Relaxed crystal structures

TlAlSiO4 (P21/c), relaxed in r2SCAN:
{"group": "P2_1/c", "cell": {"a": 5.408, "b": 8.205, "c": 10.941, "beta": 119.71}, "sites": [["Tl", "4e", 0.0653, 0.0091, 0.316], ["Al", "4e", 0.3357, 0.1919, 0.0878], ["Si", "4e", 0.3253, 0.7087, 0.5729], ["O", "4e", 0.0027, 0.7147, 0.9966], ["O", "4e", 0.3127, 0.5148, 0.5622], ["O", "4e", 0.4802, 0.7152, 0.9891], ["O", "4e", 0.4963, 0.7307, 0.2338]]}
